Relaxed surfaces of TeGeGa2 (Pmc21)

Miller indices refer to the conventional cell with roughly a = 4.2 Å, b = 7.3 Å, c = 6.9 Å. A slab's termination, or an adsorbate's site, needn't be the most stable one. Unless it was free, the lattice is the bulk crystal's, which may come from another functional.

A (010) slab (8 Ga, 4 Ge and 4 Te atoms), relaxed in r2SCAN+rVV10:
16
Lattice="4.1937 0 0 0 6.9019 0 0 0 26.2202" pbc="T T F"
Te 0 0.046 7
Ga 0 4.426 7.675
Ge 2.097 3.37 8.224
Ga 2.097 0.921 8.49
Ga 2.097 4.446 10.465
Ge 2.097 6.874 10.736
Ga 0 0.672 11.715
Te 0 3.406 11.877
Te 0 6.857 14.343
Ga 0 4.123 14.506
Ge 2.097 3.423 15.484
Ga 2.097 0.995 15.756
Ga 2.097 4.372 17.73
Ge 2.097 6.82 17.996
Ga 0 0.975 18.545
Te 0 3.497 19.22
